Relaxed crystal structures

Ho2TiO5 (Pnma), relaxed in r2SCAN:
{"group": "Pnma", "cell": {"a": 10.271, "b": 3.66, "c": 11.192}, "sites": [["Ho", "4c", 0.1174, 0.25, 0.2242], ["Ho", "4c", 0.1362, 0.25, 0.556], ["Ti", "4c", 0.1721, 0.25, 0.8816], ["O", "4c", 0.4941, 0.25, 0.1052], ["O", "4c", 0.2246, 0.25, 0.044], ["O", "4c", 0.2542, 0.25, 0.7297], ["O", "4c", 0.5038, 0.25, 0.6535], ["O", "4c", 0.264, 0.25, 0.3843]]}

Ho9Ti6TaO28 (R-3m), relaxed in r2SCAN:
{"group": "R-3m", "cell": {"a": 7.175, "c": 35.316}, "sites": [["Ho", "3a", 0, 0, 0], ["Ho", "9e", 0.5, 0, 0], ["Ho", "9d", 0.5, 0, 0.5], ["Ho", "6c", 0, 0, 0.2493], ["Ta", "3b", 0, 0, 0.5], ["Ti", "18h", 0.1672, -0.1672, 0.0825], ["O", "18h", 0.1566, -0.1566, 0.0285], ["O", "18h", 0.1388, -0.1388, 0.5275], ["O", "18h", -0.1319, 0.1319, 0.0964], ["O", "18h", -0.1404, 0.1404, 0.5916], ["O", "6c", 0, 0, 0.187], ["O", "6c", 0, 0, 0.3104]]}

Ho9Ti6TaO28 (Cm), relaxed in r2SCAN:
{"group": "Cm", "cell": {"a": 12.407, "b": 7.165, "c": 12.618, "beta": 108.96}, "sites": [["Ho", "2a", 0, 0, 0], ["Ho", "2a", 0.5009, 0, 0.0128], ["Ho", "4b", 0.2407, 0.255, 0.9699], ["Ho", "2a", -0.0027, 0, 0.5175], ["Ho", "4b", 0.7351, 0.2546, 0.4731], ["Ho", "2a", 0.2655, 0, 0.7366], ["Ho", "2a", 0.7645, 0, 0.241], ["Ta", "2a", 0.4963, 0, 0.4934], ["Ti", "2a", 0.2494, 0, 0.237], ["Ti", "2a", 0.7539, 0, 0.7389], ["Ti", "4b", 0.9974, 0.2539, 0.2393], ["Ti", "4b", 0.0037, 0.251, 0.7483], ["O", "2a", 0.1888, 0, 0.078], ["O", "2a", 0.8183, 0, 0.9016], ["O", "4b", 0.9404, 0.2371, 0.0771], ["O", "4b", 0.0436, 0.2351, 0.9072], ["O", "2a", 0.6632, 0, 0.5766], ["O", "2a", 0.3292, 0, 0.4152], ["O", "4b", 0.4616, 0.2111, 0.5765], ["O", "4b", 0.5408, 0.2037, 0.4068], ["O", "2a", 0.9628, 0, 0.2598], ["O", "2a", 0.0324, 0, 0.7039], ["O", "4b", 0.161, 0.1973, 0.2815], ["O", "4b", 0.8384, 0.2001, 0.7075], ["O", "2a", 0.4548, 0, 0.7559], ["O", "2a", 0.5515, 0, 0.2071], ["O", "4b", 0.6632, 0.2131, 0.7739], ["O", "4b", 0.3441, 0.2049, 0.2337], ["O", "2a", 0.183, 0, 0.5522], ["O", "2a", 0.8115, 0, 0.4275], ["O", "2a", 0.3128, 0, 0.9173], ["O", "2a", 0.6931, 0, 0.0583]]}

Ho9Ti6TaO28 (P1), relaxed in r2SCAN:
{"group": "P1", "cell": {"a": 7.102, "b": 7.19, "c": 12.557, "alpha": 74, "beta": 89.94, "gamma": 60.41}, "sites": [["Ho", "1a", 0, 0, 0], ["Ho", "1a", 0.0029, 0.4703, 0.0445], ["Ho", "1a", 0.0163, 0.9416, 0.5446], ["Ho", "1a", 0.2213, 0.9866, 0.2789], ["Ho", "1a", 0.4818, 0.0097, 0.5154], ["Ho", "1a", 0.4955, 0.4828, 0.9979], ["Ho", "1a", 0.5038, 0.485, 0.5019], ["Ho", "1a", 0.5075, 0.9619, 0.0425], ["Ho", "1a", 0.7508, 0.9544, 0.7734], ["Ti", "1a", 0.2443, 0.4875, 0.2655], ["Ti", "1a", 0.2462, 0.4631, 0.7846], ["Ti", "1a", 0.2583, 0.9724, 0.7649], ["Ti", "1a", 0.7378, 0.9907, 0.2643], ["Ti", "1a", 0.7404, 0.4839, 0.2659], ["Ti", "1a", 0.7599, 0.4655, 0.7792], ["Ta", "1a", 0.9914, 0.4879, 0.5248], ["O", "1a", 0.0375, 0.7844, 0.2674], ["O", "1a", 0.0417, 0.3905, 0.2368], ["O", "1a", 0.1202, 0.8178, 0.7322], ["O", "1a", 0.151, 0.1528, 0.6048], ["O", "1a", 0.1861, 0.0804, 0.1013], ["O", "1a", 0.1884, 0.5556, 0.6074], ["O", "1a", 0.2305, 0.5864, 0.1101], ["O", "1a", 0.247, 0.3914, 0.4422], ["O", "1a", 0.2834, 0.3619, 0.9486], ["O", "1a", 0.3108, 0.8557, 0.4634], ["O", "1a", 0.3207, 0.8588, 0.9268], ["O", "1a", 0.3724, 0.1726, 0.7823], ["O", "1a", 0.4568, 0.1564, 0.3136], ["O", "1a", 0.4577, 0.5575, 0.3138], ["O", "1a", 0.507, 0.4584, 0.8081], ["O", "1a", 0.531, 0.8214, 0.7214], ["O", "1a", 0.6212, 0.8134, 0.2377], ["O", "1a", 0.6635, 0.5732, 0.1098], ["O", "1a", 0.6823, 0.1207, 0.5871], ["O", "1a", 0.6866, 0.1203, 0.1068], ["O", "1a", 0.7501, 0.5202, 0.6146], ["O", "1a", 0.8091, 0.8484, 0.9581], ["O", "1a", 0.8193, 0.3822, 0.9442], ["O", "1a", 0.822, 0.8174, 0.4571], ["O", "1a", 0.8286, 0.4317, 0.4273], ["O", "1a", 0.852, 0.1637, 0.3075], ["O", "1a", 0.9308, 0.154, 0.8039], ["O", "1a", 0.9404, 0.5899, 0.7838]]}

Ho2MgTiO6 (P21/m), relaxed in r2SCAN:
{"group": "P2_1/m", "cell": {"a": 5.26, "b": 7.581, "c": 5.595, "beta": 90.55}, "sites": [["Ho", "2e", 0.0186, 0.25, 0.4198], ["Ho", "2e", 0.4872, 0.25, 0.9393], ["Mg", "2a", 0, 0, 0], ["Ti", "2d", 0.5, 0, 0.5], ["O", "2e", 0.6146, 0.25, 0.5435], ["O", "2e", 0.8817, 0.25, 0.0443], ["O", "4f", 0.2015, 0.0578, 0.6814], ["O", "4f", 0.3196, 0.06, 0.2045]]}

Ho2MgTiO6 (P21/m), relaxed in PBEsol:
{"group": "P2_1/m", "cell": {"a": 5.243, "b": 7.554, "c": 5.585, "beta": 90.56}, "sites": [["Ho", "2e", 0.0188, 0.25, 0.4197], ["Ho", "2e", 0.4863, 0.25, 0.9382], ["Mg", "2a", 0, 0, 0], ["Ti", "2d", 0.5, 0, 0.5], ["O", "2e", 0.6151, 0.25, 0.5439], ["O", "2e", 0.8801, 0.25, 0.0449], ["O", "4f", 0.201, 0.0582, 0.6811], ["O", "4f", 0.32, 0.0606, 0.2044]]}

Ho2MgTiO6 (P21/c), relaxed in PBEsol:
{"group": "P2_1/c", "cell": {"a": 7.598, "b": 5.231, "c": 5.556, "beta": 90.38}, "sites": [["Ho", "4e", 0.2729, 0.9772, 0.0713], ["Ti", "2c", 0, 0.5, 0], ["Mg", "2d", 0.5, 0.5, 0], ["O", "4e", 0.2351, 0.1177, 0.4617], ["O", "4e", 0.0681, 0.7022, 0.2962], ["O", "4e", 0.4483, 0.6879, 0.3089]]}

Ho2ZnTiO6 (P21/m), relaxed in PBEsol:
{"group": "P2_1/m", "cell": {"a": 5.253, "b": 7.487, "c": 5.659, "beta": 90.6}, "sites": [["Ho", "2e", 0.017, 0.25, 0.4134], ["Ho", "2e", 0.4796, 0.25, 0.9325], ["Zn", "2a", 0, 0, 0], ["Ti", "2d", 0.5, 0, 0.5], ["O", "2e", 0.6181, 0.25, 0.5462], ["O", "2e", 0.8754, 0.25, 0.0431], ["O", "4f", 0.1992, 0.0591, 0.6745], ["O", "4f", 0.3274, 0.0619, 0.2045]]}

Ho2ZnTiO6 (P21/m), relaxed in r2SCAN:
{"group": "P2_1/m", "cell": {"a": 5.276, "b": 7.523, "c": 5.668, "beta": 90.59}, "sites": [["Ho", "2e", 0.0171, 0.25, 0.4145], ["Ho", "2e", 0.4817, 0.25, 0.9341], ["Zn", "2a", 0, 0, 0], ["Ti", "2d", 0.5, 0, 0.5], ["O", "2e", 0.6179, 0.25, 0.5459], ["O", "2e", 0.8774, 0.25, 0.0432], ["O", "4f", 0.2002, 0.0589, 0.6747], ["O", "4f", 0.327, 0.0614, 0.2046]]}

Ho2ZnTiO6 (P21/c), relaxed in PBEsol:
{"group": "P2_1/n", "cell": {"a": 7.607, "b": 7.645, "c": 7.696, "beta": 85.84}, "sites": [["Ho", "4e", 0.2245, 0.2373, 0.199], ["Ho", "4e", 0.7014, 0.2499, 0.2255], ["Zn", "2a", 0, 0, 0], ["Zn", "2b", 0.5, 0, 0], ["Ti", "2d", 0, 0, 0.5], ["Ti", "2c", 0.5, 0, 0.5], ["O", "4e", 0.5822, 0.2632, 0.961], ["O", "4e", 0.9615, 0.2634, 0.084], ["O", "4e", 0.4468, 0.0668, 0.2665], ["O", "4e", 0.9366, 0.0605, 0.7384], ["O", "4e", 0.2507, 0.0658, 0.9404], ["O", "4e", 0.7521, 0.0597, 0.4428]]}

Ho2MgTiO6 (P21), relaxed in r2SCAN:
{"group": "P2_1", "cell": {"a": 7.618, "b": 5.256, "c": 5.575, "beta": 90.34}, "sites": [["Ho", "2a", 0.2753, 0.9772, 0.8204], ["Ho", "2a", 0.7274, 0.0201, 0.6787], ["Ti", "2a", 0.0037, 0.5125, 0.7544], ["Mg", "2a", 0.4999, 0.4963, 0.7497], ["O", "2a", 0.2353, 0.1115, 0.2124], ["O", "2a", 0.7654, 0.8779, 0.2897], ["O", "2a", 0.0691, 0.6958, 0.0441], ["O", "2a", 0.9325, 0.2931, 0.45], ["O", "2a", 0.45, 0.6837, 0.0596], ["O", "2a", 0.5511, 0.307, 0.4416]]}

Ho2ZnTiO6 (P21/c), relaxed in r2SCAN:
{"group": "P2_1/n", "cell": {"a": 5.257, "b": 5.613, "c": 7.611, "beta": 90.76}, "sites": [["Ho", "4e", 0.9787, 0.0721, 0.2524], ["Zn", "2b", 0.5, 0, 0], ["Ti", "2c", 0.5, 0, 0.5], ["O", "4e", 0.1211, 0.4537, 0.2418], ["O", "4e", 0.6989, 0.3164, 0.0573], ["O", "4e", 0.6796, 0.2958, 0.4346]]}

Ho2ZnTiO6 (Pmc21), relaxed in r2SCAN:
{"group": "Pmc2_1", "cell": {"a": 10.606, "b": 6.181, "c": 11.526}, "sites": [["Ho", "2a", 0, -0.0057, 0.2682], ["Ho", "2b", 0.5, 0.5071, 0.274], ["Ho", "4c", 0.3332, 0.0034, 0.231], ["Ho", "4c", 0.1668, 0.4961, 0.2289], ["Ti", "2a", 0, 0.3217, -0.0036], ["Ti", "4c", 0.3327, 0.3199, -0.0011], ["Zn", "2b", 0.5, 0.8463, -0.0017], ["Zn", "4c", 0.1666, 0.8439, -0.0044], ["O", "2a", 0, 0.305, 0.1638], ["O", "4c", 0.3487, 0.3551, 0.1645], ["O", "2b", 0.5, 0.8096, 0.1631], ["O", "4c", 0.155, 0.8368, 0.1606], ["O", "2a", 0, 0.3695, 0.8331], ["O", "4c", 0.3178, 0.3199, 0.8338], ["O", "2b", 0.5, 0.8485, 0.8342], ["O", "4c", 0.1782, 0.8211, 0.8317], ["O", "2a", 0, 0.0339, 0.9713], ["O", "2b", 0.5, 0.4452, 0.9749], ["O", "4c", 0.3325, 0.0319, 0.0196], ["O", "4c", 0.1665, 0.4499, 0.0167]]}
